Relaxed point defects in MgAl2Te2S2 (R-3m)

Each is one defect in a periodic cell, named by the atoms that it adds and removes. Nearby atoms may have rearranged, and its site needn't be the most stable one. Unless it was free, the lattice is the bulk crystal's, which may come from another functional.

Mg in place of one Te atom (Al14Mg8S14Te13, charge -3, atomic moments summing to 0.4 μB), loosely relaxed in r2SCAN+rVV10:
49
Lattice="-10.0413 3.4784 0 -2.0083 10.4353 0 -2.0083 -1.1595 -13.0613" pbc="T T T"
Mg -8.057 2.311 -12.979
Mg -4.016 2.281 -12.981
Mg -10.057 5.771 -12.977
Mg -6.015 5.797 -12.988
Mg -12.073 9.279 -12.973
Mg -8.012 9.265 -12.984
Mg -4.015 9.27 -13.022
S -3.998 -0.031 -11.827
S -6.018 3.448 -11.794
S -10.042 3.483 -11.824
S -8.032 6.939 -11.784
S -12.058 6.958 -11.773
S -4.029 6.961 -11.825
S -10.041 10.416 -11.786
Al -5.371 10.007 -9.67
Al -10.622 3.292 -9.627
Al -6.013 3.385 -9.578
Al -8.021 6.931 -9.564
Al -12.076 6.979 -9.552
Al -4.178 7.557 -9.628
Al -10.044 10.416 -9.565
Te -3.978 2.121 -8.452
Te -8.153 2.35 -8.465
Te -7.936 9.29 -8.458
Te -12.19 9.376 -8.46
Te -5.989 5.738 -8.425
Te -10.05 5.772 -8.414
Mg -3.891 9.209 -7.386
Te -10.062 3.507 -4.764
Te -6.053 3.494 -4.762
Te -2.03 3.497 -4.754
Te -4.048 6.958 -4.792
Te -6.072 10.453 -4.767
Te -8.044 6.978 -4.738
Te -10.07 10.442 -4.735
Al -8.063 2.339 -3.464
Al -4.051 2.334 -3.46
Al -10.06 5.824 -3.459
Al -4.062 9.277 -3.49
Al -6.041 5.796 -3.436
Al -2.057 5.802 -3.448
Al -8.069 9.286 -3.429
S -4.038 2.314 -1.297
S -10.064 5.821 -1.303
S -6.041 5.783 -1.274
S -2.024 5.781 -1.285
S -8.049 9.264 -1.266
S -4.05 9.251 -1.335
S -10.041 12.734 -1.307

Al in place of one S atom (Al15Mg7S13Te14, charge +1), relaxed in r2SCAN+rVV10:
49
Lattice="-10.0413 3.4784 0 -2.0083 10.4353 0 -2.0083 -1.1595 -13.0613" pbc="T T T"
Mg -8.188 2.313 -12.986
Mg -3.987 2.327 -12.99
Mg -9.934 5.838 -12.986
Mg -6.013 5.529 -12.892
Mg -8.116 9.238 -12.787
Mg -3.979 9.174 -12.779
S -6.051 3.286 -11.753
S -12.002 6.915 -11.839
S -7.916 6.923 -11.786
S -4.065 6.859 -11.798
S -10.103 10.44 -11.803
S -4.017 0.001 -11.68
S -10.089 3.517 -11.743
Al -12.027 6.954 -9.651
Al -6.005 3.438 -9.568
Al -10.029 3.475 -9.553
Al -7.979 6.943 -9.594
Al -4.03 6.926 -9.609
Al -10.052 10.428 -9.618
Al -6.016 10.472 -9.495
Te -10.029 5.819 -8.363
Te -12.055 9.261 -8.363
Te -8.065 9.254 -8.352
Te -8.015 2.281 -8.33
Te -3.976 2.371 -8.289
Te -6.015 5.764 -8.311
Te -4.003 9.232 -8.323
Te -9.835 3.543 -5.072
Te -6.256 10.485 -5.095
Te -2.029 3.608 -4.824
Te -8.037 6.974 -4.67
Te -10.065 10.47 -4.671
Te -5.944 3.553 -4.606
Te -4.044 7.197 -4.539
Al -4.037 9.833 -3.841
Al -3.863 2.176 -3.6
Al -10.164 5.726 -3.641
Al -8.033 2.393 -3.474
Al -8.022 9.301 -3.476
Al -6.022 5.881 -3.386
Al -2.068 5.883 -3.43
Al -1.985 0.557 -1.638
S -3.827 2.097 -1.377
S -10.236 5.616 -1.424
S -7.962 9.263 -1.283
S -10.112 12.752 -1.279
S -6.031 5.759 -1.194
S -2.037 5.754 -1.246
Mg -10.04 10.396 -0.091

Al in place of one S atom (Al15Mg7S13Te14, charge +3), loosely relaxed in r2SCAN+rVV10:
49
Lattice="-10.0413 3.4784 0 -2.0083 10.4353 0 -2.0083 -1.1595 -13.0613" pbc="T T T"
Mg -8.151 2.378 -12.966
Mg -3.946 2.474 -12.982
Mg -9.895 5.884 -12.966
Mg -6.036 5.474 -12.891
Mg -8.465 9.221 -12.748
Mg -13.661 12.623 -12.722
S -4 -0.215 -12.049
S -6.036 3.249 -11.753
S -11.964 6.93 -11.826
S -4.089 6.858 -11.847
S -7.898 6.958 -11.811
S -9.979 3.618 -11.688
S -10.232 10.537 -11.733
Al -5.992 10.339 -9.76
Al -6.02 3.392 -9.555
Al -11.996 6.927 -9.633
Al -7.982 6.899 -9.604
Al -4.003 6.87 -9.646
Al -9.992 3.478 -9.49
Al -10.083 10.43 -9.542
Te -3.96 2.194 -8.462
Te -4.037 9.206 -8.432
Te -7.993 9.258 -8.444
Te -5.992 5.729 -8.344
Te -10.012 5.816 -8.312
Te -12.075 9.218 -8.328
Te -8.017 2.278 -8.243
Te -6.048 10.469 -4.869
Te -10.044 3.511 -4.849
Te -2.048 3.581 -4.832
Te -6.07 3.591 -4.741
Te -7.999 7.041 -4.747
Te -10.056 10.486 -4.713
Te -4.029 7.144 -4.526
Al -4.062 2.345 -3.667
Al -10.054 5.853 -3.683
Al -8.075 2.39 -3.488
Al -2.02 5.841 -3.457
Al -8.024 9.357 -3.491
Al -6.047 5.866 -3.414
Al -4.041 9.54 -3.385
Al -2.005 0.862 -1.44
S -3.882 2.162 -1.428
S -10.195 5.668 -1.44
S -2.042 5.782 -1.271
S -8.036 9.252 -1.294
S -10.025 12.746 -1.289
S -6.048 5.769 -1.227
Mg -10.086 10.395 -0.069

Al in place of one S atom (Al15Mg7S13Te14, charge -1), relaxed in r2SCAN+rVV10:
49
Lattice="-10.0413 3.4784 0 -2.0083 10.4353 0 -2.0083 -1.1595 -13.0613" pbc="T T T"
Mg -5.988 5.764 -13.054
Mg -11.825 2.426 -12.894
Mg -8.185 9.592 -12.889
S -7.927 7.144 -11.938
S -3.97 0.044 -11.757
S -6.017 3.524 -11.752
S -9.928 3.65 -11.767
S -4.022 7.014 -11.797
S -12.031 7.064 -11.818
S -10.153 10.574 -11.689
Al -12.026 7.034 -9.653
Al -7.992 7.04 -9.749
Al -3.987 0.079 -9.589
Al -9.981 3.543 -9.595
Al -6.014 3.52 -9.58
Al -3.988 6.997 -9.623
Al -10.047 10.512 -9.528
Te -9.995 5.894 -8.406
Te -6.051 5.872 -8.397
Te -8.017 9.298 -8.374
Te -8.021 2.387 -8.256
Te -3.977 2.401 -8.329
Te -12.053 9.308 -8.302
Te -3.971 9.328 -8.347
Te -4.151 6.673 -4.964
Te -6.319 10.472 -4.986
Te -6.15 3.391 -4.774
Te -8.121 6.934 -4.687
Te -10.221 10.385 -4.699
Te -2.124 3.313 -4.631
Te -10.235 3.32 -4.389
Al -4.683 8.885 -3.619
Al -6.126 5.617 -3.541
Al -2.184 5.69 -3.49
Al -8.145 9.302 -3.519
Al -10.121 5.755 -3.402
Al -10.025 12.72 -3.433
Al -3.113 1.385 -2.922
Al -3.506 10.092 -1.84
S -5.996 5.891 -1.345
S -2.059 5.867 -1.304
S -7.982 9.445 -1.325
S -4.071 2.445 -1.212
S -9.959 6.011 -1.228
S -9.923 12.777 -1.24
Mg -6.02 3.601 -0.058
Mg -7.961 7.142 -0.133
Mg -10.051 10.504 -0.063
Mg -2.007 3.525 -0.027

Al in place of one S atom (Al15Mg7S13Te14, charge -3), loosely relaxed in r2SCAN+rVV10:
49
Lattice="-10.0413 3.4784 0 -2.0083 10.4353 0 -2.0083 -1.1595 -13.0613" pbc="T T T"
Mg -11.768 2.296 -13.042
Mg -5.852 5.595 -13.03
S -7.886 6.911 -11.85
S -3.888 -0.108 -11.814
S -5.919 3.335 -11.755
S -11.92 6.874 -11.774
S -9.918 10.382 -11.755
S -9.869 3.51 -11.743
S -3.894 6.895 -11.711
Al -7.943 6.889 -9.685
Al -9.908 3.432 -9.58
Al -5.931 3.388 -9.589
Al -11.918 6.892 -9.615
Al -3.886 6.862 -9.559
Al -9.937 10.366 -9.599
Al -5.921 10.396 -9.646
Te -5.962 5.719 -8.353
Te -7.917 9.191 -8.371
Te -3.922 9.222 -8.351
Te -7.928 2.227 -8.286
Te -3.901 2.263 -8.325
Te -9.922 5.749 -8.309
Te -11.917 9.185 -8.279
Te -10.124 3.683 -4.97
Te -4.222 6.92 -4.986
Te -6.403 10.611 -4.914
Te -8.208 7.118 -4.666
Te -6.275 3.524 -4.647
Te -2.186 3.65 -4.62
Te -10.442 10.643 -4.432
Al -4.269 9.395 -3.916
Al -4.179 2.452 -3.554
Al -6.151 5.822 -3.556
Al -10.269 5.888 -3.527
Al -8.33 9.476 -3.461
Al -2.663 6.937 -2.765
Al -11.362 12.742 -2.765
Al -3.61 9.051 -1.577
S -3.933 2.231 -1.331
S -5.964 5.744 -1.339
S -9.888 5.768 -1.333
S -7.968 9.292 -1.285
S -1.844 5.587 -1.178
S -9.777 12.702 -1.194
Mg -1.879 3.308 -0.115
Mg -5.866 3.451 -0.101
Mg -7.91 6.958 -0.127
Mg -5.952 10.405 -0.075
Mg -9.975 10.398 -0.019

Al in place of one S atom (Al15Mg7S13Te14, charge +2, atomic moments summing to 0.3 μB), relaxed in r2SCAN+rVV10:
49
Lattice="-10.0413 3.4784 0 -2.0083 10.4353 0 -2.0083 -1.1595 -13.0613" pbc="T T T"
Mg -8.178 2.336 -12.969
Mg -3.966 2.372 -12.977
Mg -9.907 5.863 -12.959
Mg -6.017 5.487 -12.877
Mg -8.274 9.246 -12.766
Mg -13.855 12.659 -12.742
S -4.007 -0.093 -11.848
S -11.984 6.914 -11.83
S -7.894 6.945 -11.801
S -4.075 6.863 -11.82
S -10.166 10.481 -11.766
S -6.044 3.253 -11.748
S -10.035 3.568 -11.709
Al -6.013 3.413 -9.557
Al -12.01 6.937 -9.637
Al -7.973 6.927 -9.6
Al -4.016 6.906 -9.622
Al -10.064 10.432 -9.574
Al -6.003 10.413 -9.62
Al -10.008 3.477 -9.514
Te -3.97 2.287 -8.364
Te -12.062 9.24 -8.351
Te -4.015 9.224 -8.366
Te -8.031 9.255 -8.389
Te -8.015 2.281 -8.279
Te -6.001 5.748 -8.327
Te -10.012 5.821 -8.337
Te -9.929 3.529 -4.99
Te -6.169 10.484 -5.008
Te -2.04 3.588 -4.822
Te -6.024 3.582 -4.676
Te -8.014 7.022 -4.704
Te -10.062 10.48 -4.681
Te -4.04 7.146 -4.544
Al -10.094 5.793 -3.67
Al -4.039 9.667 -3.669
Al -3.994 2.278 -3.646
Al -8.068 2.396 -3.474
Al -8.019 9.341 -3.473
Al -6.04 5.878 -3.39
Al -2.043 5.855 -3.435
Al -1.994 0.717 -1.636
S -3.847 2.114 -1.415
S -10.22 5.624 -1.438
S -2.037 5.751 -1.251
S -7.984 9.267 -1.279
S -10.092 12.757 -1.276
S -6.039 5.758 -1.203
Mg -10.062 10.392 -0.068

Al in place of one S atom (Al15Mg7S13Te14, charge -2, atomic moments summing to 0.3 μB), loosely relaxed in r2SCAN+rVV10:
49
Lattice="-10.0413 3.4784 0 -2.0083 10.4353 0 -2.0083 -1.1595 -13.0613" pbc="T T T"
Mg -5.869 5.593 -12.99
Mg -12.002 9.226 -13.048
Mg -11.768 2.276 -12.929
S -3.914 -0.152 -11.842
S -5.932 3.326 -11.753
S -11.934 6.859 -11.788
S -7.905 6.923 -11.843
S -9.877 3.502 -11.729
S -3.917 6.891 -11.691
S -9.983 10.396 -11.746
Al -7.934 6.903 -9.674
Al -5.931 10.377 -9.663
Al -9.914 3.434 -9.562
Al -5.936 3.395 -9.586
Al -11.922 6.895 -9.627
Al -9.968 10.371 -9.583
Al -3.898 6.861 -9.535
Te -3.899 2.251 -8.358
Te -7.931 9.206 -8.374
Te -3.935 9.225 -8.351
Te -7.932 2.232 -8.283
Te -5.968 5.721 -8.333
Te -9.922 5.768 -8.33
Te -11.937 9.175 -8.269
Te -10.103 3.736 -5.016
Te -4.217 7.027 -4.886
Te -6.385 10.676 -4.941
Te -8.187 7.127 -4.666
Te -6.297 3.564 -4.587
Te -2.205 3.712 -4.572
Te -10.334 10.578 -4.572
Al -4.245 9.57 -3.936
Al -4.197 2.482 -3.519
Al -10.263 5.923 -3.517
Al -6.152 5.864 -3.501
Al -8.239 9.467 -3.471
Al -11.175 12.643 -3.013
Al -2.427 6.791 -2.911
Al -3.534 8.919 -1.675
S -3.969 2.212 -1.31
S -9.94 5.69 -1.33
S -5.972 5.766 -1.295
S -7.977 9.289 -1.289
S -1.849 5.592 -1.151
S -9.898 12.712 -1.188
Mg -1.903 3.286 -0.102
Mg -5.907 3.446 -0.091
Mg -7.943 6.937 -0.105
Mg -6.037 10.411 0

Al in place of one Te atom (Al15Mg7S14Te13, charge +1), loosely relaxed in r2SCAN+rVV10:
49
Lattice="-10.0413 3.4784 0 -2.0083 10.4353 0 -2.0083 -1.1595 -13.0613" pbc="T T T"
Mg -7.949 2.296 -13.025
Mg -9.917 5.727 -12.977
S -9.919 3.439 -11.77
S -11.963 6.935 -11.763
S -7.908 6.906 -11.752
S -3.952 6.867 -11.834
S -3.829 -0.083 -11.643
S -9.609 10.535 -11.515
S -5.887 3.042 -11.443
Al -5.561 0.857 -10.58
Al -4.353 7.295 -9.673
Al -10.355 3.729 -9.593
Al -12.192 7.063 -9.577
Al -8.076 7.082 -9.571
Al -4.777 9.883 -9.585
Al -6.141 3.47 -9.255
Al -10.21 10.467 -9.347
Te -3.976 2.044 -8.402
Te -12.365 9.439 -8.382
Te -7.951 9.457 -8.399
Te -10.114 6.059 -8.291
Te -8.336 2.417 -8.229
Te -6.127 5.85 -8.244
Te -9.928 3.416 -4.703
Te -1.936 3.389 -4.686
Te -7.925 6.904 -4.652
Te -3.946 6.899 -4.714
Te -9.965 10.343 -4.687
Te -5.964 10.404 -4.677
Te -5.914 3.415 -4.63
Al -1.964 5.715 -3.458
Al -3.936 9.23 -3.492
Al -9.952 5.731 -3.443
Al -5.924 5.742 -3.375
Al -7.959 9.216 -3.389
Al -9.946 12.66 -3.422
Al -3.916 2.249 -3.342
S -9.866 5.683 -1.265
S -2.048 5.653 -1.269
S -3.866 9.307 -1.314
S -5.856 5.753 -1.187
S -7.984 9.229 -1.201
S -9.832 12.582 -1.233
S -3.867 2.229 -1.145
Mg -1.728 3.374 -0.079
Mg -3.912 7.075 -0.105
Mg -10.133 10.242 -0.109
Mg -5.897 10.251 -0.09
Mg -11.776 13.773 -0.1

Al in place of one Te atom (Al15Mg7S14Te13, charge +3), loosely relaxed in r2SCAN+rVV10:
49
Lattice="-10.0413 3.4784 0 -2.0083 10.4353 0 -2.0083 -1.1595 -13.0613" pbc="T T T"
Mg -7.956 2.227 -13.018
Mg -4.159 2.466 -13.032
Mg -8.112 9.231 -13.023
S -8.086 6.906 -11.768
S -6.129 3.444 -11.67
S -4.034 7.212 -11.732
S -10.027 10.406 -11.698
S -3.865 -0.037 -11.645
S -10.122 3.448 -11.645
S -12.674 7.494 -11.251
Al -3.978 9.308 -10.886
Al -3.672 5.759 -10.105
Al -7.893 6.86 -9.593
Al -6.082 3.321 -9.477
Al -9.954 10.351 -9.511
Al -3.831 -0.004 -9.397
Al -10.129 3.461 -9.4
Al -12.02 6.996 -9.164
Te -5.791 5.714 -8.435
Te -7.859 9.176 -8.287
Te -8.115 2.221 -8.198
Te -9.936 5.767 -8.192
Te -4.018 2.206 -8.085
Te -11.999 9.408 -8.104
Te -6 3.506 -4.734
Te -8.025 7.007 -4.685
Te -4.027 7.008 -4.704
Te -10.076 10.45 -4.661
Te -6.071 10.485 -4.687
Te -2.047 3.575 -4.619
Te -10.086 3.589 -4.543
Al -7.993 2.354 -3.497
Al -6.026 5.804 -3.468
Al -4.121 9.291 -3.45
Al -4.034 2.342 -3.383
Al -10.059 5.98 -3.389
Al -8.062 9.313 -3.408
Al -2.062 5.892 -3.344
S -5.978 5.673 -1.275
S -4.122 9.269 -1.252
S -9.98 12.826 -1.293
S -3.967 2.264 -1.189
S -10.059 6.037 -1.163
S -8.095 9.256 -1.206
S -2.024 5.924 -1.14
Mg -10.094 3.588 -0.954
Mg -7.833 6.928 -0.225
Mg -9.983 10.568 -0.071
Mg -4.131 6.939 -0.017

Al in place of one Te atom (Al15Mg7S14Te13, charge -1), relaxed in r2SCAN+rVV10:
49
Lattice="-10.0413 3.4784 0 -2.0083 10.4353 0 -2.0083 -1.1595 -13.0613" pbc="T T T"
Mg -8.045 2.332 -13.039
Mg -4.019 2.307 -13.039
Mg -10.026 5.79 -13.032
Mg -6.008 5.807 -13.027
Mg -12.062 9.272 -13.029
Mg -8.035 9.291 -13.031
Mg -4.016 9.282 -12.975
S -4.064 0.036 -11.804
S -9.988 3.506 -11.797
S -6.021 3.48 -11.793
S -12.033 6.935 -11.788
S -4.012 6.904 -11.784
S -8.016 6.979 -11.785
S -10.063 10.439 -11.793
Al -4.02 0.032 -9.577
Al -9.987 3.474 -9.569
Al -6.006 3.467 -9.609
Al -11.988 6.894 -9.603
Al -4.009 6.907 -9.554
Al -7.983 7.01 -9.6
Al -10.082 10.423 -9.609
Al -4.006 9.267 -8.87
Te -8.072 9.313 -8.355
Te -7.97 2.281 -8.343
Te -4.005 2.366 -8.34
Te -9.957 5.809 -8.344
Te -6.057 5.753 -8.335
Te -12.035 9.196 -8.348
Te -10.066 3.484 -4.739
Te -6.047 3.495 -4.726
Te -2.023 3.482 -4.729
Te -8.05 6.97 -4.722
Te -4.021 6.979 -4.737
Te -10.051 10.449 -4.72
Te -6.032 10.44 -4.73
Al -4.044 2.329 -3.453
Al -8.06 2.331 -3.438
Al -10.064 5.8 -3.442
Al -6.039 5.814 -3.45
Al -2.024 5.8 -3.448
Al -8.051 9.283 -3.438
Al -4.033 9.285 -3.429
S -4.04 2.326 -1.288
S -10.038 5.792 -1.279
S -6.008 5.817 -1.285
S -2.01 5.781 -1.283
S -8.036 9.279 -1.272
S -4.017 9.285 -1.266
S -10.057 12.758 -1.275

Al in place of one Te atom (Al15Mg7S14Te13, charge -3), relaxed in r2SCAN+rVV10:
49
Lattice="-10.0413 3.4784 0 -2.0083 10.4353 0 -2.0083 -1.1595 -13.0613" pbc="T T T"
Mg -8.066 2.326 -12.989
Mg -4.011 2.283 -12.987
Mg -10.051 5.771 -12.987
Mg -6.006 5.816 -13.001
Mg -12.072 9.295 -12.991
Mg -8.009 9.282 -12.997
Mg -4.014 9.278 -12.997
S -3.997 -0.018 -11.802
S -10.052 3.47 -11.798
S -6.019 3.474 -11.825
S -12.043 6.955 -11.801
S -8.032 6.958 -11.812
S -4.018 6.975 -11.811
S -10.043 10.433 -11.807
Al -10.463 3.193 -9.573
Al -5.991 3.474 -9.613
Al -12.005 6.934 -9.583
Al -8.011 6.951 -9.593
Al -3.975 7.474 -9.586
Al -5.538 10.174 -9.577
Al -10.024 10.426 -9.589
Te -5.963 5.813 -8.455
Te -12.09 9.279 -8.452
Te -7.974 9.299 -8.454
Te -8.041 2.338 -8.446
Te -3.998 2.259 -8.449
Te -10.001 5.711 -8.442
Al -3.985 9.252 -7.83
Te -10.049 3.51 -4.775
Te -6.036 3.503 -4.754
Te -4.034 6.963 -4.774
Te -6.067 10.46 -4.767
Te -2.023 3.493 -4.749
Te -8.043 6.986 -4.741
Te -10.064 10.452 -4.748
Al -8.06 2.346 -3.474
Al -4.041 2.327 -3.457
Al -10.054 5.811 -3.463
Al -2.042 5.81 -3.456
Al -4.046 9.292 -3.506
Al -6.036 5.814 -3.448
Al -8.061 9.301 -3.442
S -4.031 2.322 -1.294
S -10.052 5.81 -1.304
S -6.037 5.798 -1.286
S -2.015 5.792 -1.293
S -8.045 9.279 -1.282
S -4.034 9.271 -1.344
S -10.042 12.752 -1.317

Al in place of one Te atom (Al15Mg7S14Te13, charge +2, atomic moments summing to 0.4 μB), loosely relaxed in r2SCAN+rVV10:
49
Lattice="-10.0413 3.4784 0 -2.0083 10.4353 0 -2.0083 -1.1595 -13.0613" pbc="T T T"
Mg -9.949 5.745 -12.994
S -7.932 6.904 -11.78
S -3.963 6.947 -11.806
S -11.981 6.971 -11.753
S -9.946 3.431 -11.741
S -3.82 -0.096 -11.646
S -9.675 10.455 -11.525
S -5.879 2.947 -11.425
Al -5.631 0.771 -10.683
Al -10.245 3.61 -9.571
Al -12.141 7.043 -9.57
Al -8.045 7.009 -9.601
Al -4.203 7.268 -9.639
Al -4.953 9.998 -9.535
Al -10.152 10.433 -9.335
Al -6.049 3.415 -9.248
Te -7.844 9.407 -8.425
Te -3.883 2.038 -8.318
Te -6.038 5.846 -8.279
Te -10.085 5.971 -8.295
Te -12.278 9.407 -8.31
Te -8.247 2.366 -8.171
Te -9.939 3.44 -4.705
Te -1.953 3.42 -4.654
Te -7.939 6.911 -4.663
Te -3.973 6.916 -4.699
Te -9.991 10.361 -4.693
Te -5.982 10.418 -4.682
Te -5.924 3.437 -4.628
Al -3.949 9.253 -3.509
Al -1.984 5.75 -3.438
Al -9.962 5.753 -3.436
Al -5.95 5.754 -3.364
Al -7.982 9.226 -3.42
Al -9.958 12.677 -3.435
Al -3.936 2.259 -3.34
S -3.88 9.35 -1.325
S -9.889 5.715 -1.249
S -2.076 5.715 -1.239
S -5.879 5.757 -1.17
S -8.025 9.225 -1.228
S -9.858 12.606 -1.238
S -3.887 2.234 -1.133
Mg -5.958 10.225 -0.171
Mg -9.792 3.373 -0.133
Mg -1.761 3.431 -0.09
Mg -3.944 7.147 -0.145
Mg -10.13 10.28 -0.117
Mg -5.954 3.446 -0.002

Al in place of one Te atom (Al15Mg7S14Te13, charge -2, atomic moments summing to 0.4 μB), loosely relaxed in r2SCAN+rVV10:
49
Lattice="-10.0413 3.4784 0 -2.0083 10.4353 0 -2.0083 -1.1595 -13.0613" pbc="T T T"
Mg -12.038 2.324 -13.047
Mg -8.046 2.323 -13.002
Mg -4.001 2.299 -13.017
Mg -10.046 5.788 -13.009
Mg -6.011 5.809 -13.028
Mg -12.059 9.294 -13.005
Mg -8.007 9.269 -13.028
S -3.979 -0.03 -11.831
S -10.046 3.496 -11.8
S -6.004 3.46 -11.816
S -8.023 6.948 -11.805
S -12.047 6.976 -11.792
S -4.033 6.981 -11.81
S -10.023 10.428 -11.801
Al -5.499 10.082 -9.672
Al -10.444 3.404 -9.591
Al -5.989 3.39 -9.62
Al -8.011 6.93 -9.604
Al -12.059 7.005 -9.588
Al -4.178 7.387 -9.61
Al -10.006 10.433 -9.598
Te -3.951 2.151 -8.456
Te -8.101 2.353 -8.447
Te -5.993 5.728 -8.423
Te -10.037 5.828 -8.39
Te -7.92 9.275 -8.448
Te -12.129 9.381 -8.447
Al -3.89 9.215 -7.814
Te -6.067 10.459 -4.751
Te -10.044 3.513 -4.737
Te -6.04 3.493 -4.737
Te -2.026 3.501 -4.744
Te -8.043 6.981 -4.737
Te -4.042 6.957 -4.745
Te -10.059 10.452 -4.735
Al -8.054 2.336 -3.453
Al -4.036 2.33 -3.452
Al -10.059 5.828 -3.459
Al -4.05 9.29 -3.496
Al -6.047 5.806 -3.44
Al -2.037 5.813 -3.449
Al -8.061 9.291 -3.44
S -4.019 2.318 -1.287
S -10.044 5.824 -1.298
S -6.031 5.792 -1.276
S -2.01 5.802 -1.284
S -8.04 9.279 -1.276
S -4.031 9.266 -1.335
S -10.034 12.754 -1.29

Al in place of one Mg atom (Al33Mg15S32Te32, charge +1), loosely relaxed in r2SCAN+rVV10:
112
Lattice="8.0331 -4.6379 -13.0613 0 9.2758 -13.0613 8.0331 4.6379 13.0613" pbc="T T T"
Al 8.041 2.352 -22.689
Al 6.07 5.763 -22.685
Al 10.014 5.766 -22.686
Te 8.043 4.629 -21.36
Te 8.03 2.313 -17.785
Te 6.021 5.79 -17.788
Te 10.034 5.788 -17.787
Al 8.029 4.631 -16.51
S 8.033 -2.48 -14.297
S 6.035 1.138 -14.335
S 10.032 1.138 -14.334
S 4.014 4.642 -14.334
S 8.033 4.626 -14.339
S 12.054 4.641 -14.334
S 6.012 8.104 -14.336
S 10.053 8.101 -14.335
S 1.877 8.185 -14.297
S 14.188 8.182 -14.298
Mg 8.034 2.313 -13.064
Mg 2.019 5.777 -13.061
Mg 6.034 5.785 -13.064
Mg 10.036 5.781 -13.064
Mg 4.034 9.269 -13.064
Mg 8.035 9.267 -13.062
Mg 12.035 9.262 -13.066
S 8.036 -0.031 -11.815
S 6.024 3.466 -11.793
S 10.048 3.464 -11.793
S 4.004 6.959 -11.818
S 8.037 6.952 -11.793
S 12.07 6.955 -11.818
Al 4.015 -0.013 -9.617
Al 8.04 -0.01 -9.639
Al 12.066 -0.009 -9.616
Al 2.01 3.459 -9.617
Al 6.026 3.464 -9.621
Al 10.052 3.464 -9.622
Al 14.069 3.46 -9.616
Al 4.026 6.948 -9.641
Al 12.055 6.945 -9.641
Al 8.039 6.951 -9.621
Al 6.037 10.435 -9.618
Al 10.045 10.433 -9.618
Te 6.039 -1.19 -8.375
Te 10.045 -1.186 -8.374
Te 8.042 2.302 -8.357
Te 2.006 5.8 -8.378
Te 6.026 5.79 -8.357
Te 10.056 5.791 -8.358
Te 14.079 5.802 -8.376
Te 4.011 9.272 -8.376
Te 12.075 9.269 -8.377
Te 4.019 2.305 -8.343
Te 12.062 2.307 -8.341
Te 8.043 9.271 -8.345
Te 3.994 -0.01 -4.687
Te 8.03 -0.01 -4.72
Te 12.06 -0.01 -4.687
Te 1.991 3.46 -4.689
Te 6.015 3.47 -4.705
Te 10.043 3.468 -4.706
Te 14.063 3.459 -4.688
Te 4.006 6.953 -4.718
Te 8.029 6.958 -4.704
Te 12.051 6.955 -4.717
Te 6.025 10.444 -4.688
Te 10.031 10.446 -4.685
Al 6.027 -1.173 -3.447
Al 10.033 -1.175 -3.445
Al 4.014 2.315 -3.423
Al 8.03 2.31 -3.441
Al 12.044 2.314 -3.422
Al 2 5.799 -3.444
Al 6.017 5.795 -3.44
Al 10.044 5.795 -3.441
Al 14.06 5.799 -3.445
Al 4.003 9.27 -3.445
Al 8.029 9.269 -3.421
Al 12.057 9.273 -3.444
S 8.034 2.306 -1.269
S 6.022 5.793 -1.268
S 10.047 5.791 -1.268
S 4.002 2.3 -1.247
S 12.065 2.296 -1.246
S 8.035 9.287 -1.245
Mg 2.012 3.471 0.002
Mg 6.033 3.475 0.003
Mg 10.038 3.473 0.003
Mg 14.057 3.469 0.001
Mg 4.017 6.945 0
Mg 8.037 6.941 0.003
Mg 12.054 6.945 0
Mg 6.021 10.413 0
Al 8.033 13.896 -0.007
S 1.882 1.077 1.232
S 14.194 1.074 1.232
S 8.036 11.732 1.232
S 6.015 1.154 1.271
S 10.059 1.151 1.271
S 4.016 4.614 1.274
S 8.038 4.63 1.278
S 12.057 4.612 1.274
S 6.038 8.116 1.273
S 10.037 8.117 1.273
Al 8.041 4.627 3.448
Te 6.034 3.471 4.723
Te 10.05 3.469 4.725
Te 8.042 6.945 4.723
Te 8.026 4.632 8.295
Al 6.058 3.493 9.623
Al 9.999 3.495 9.623
Al 8.029 6.91 9.619
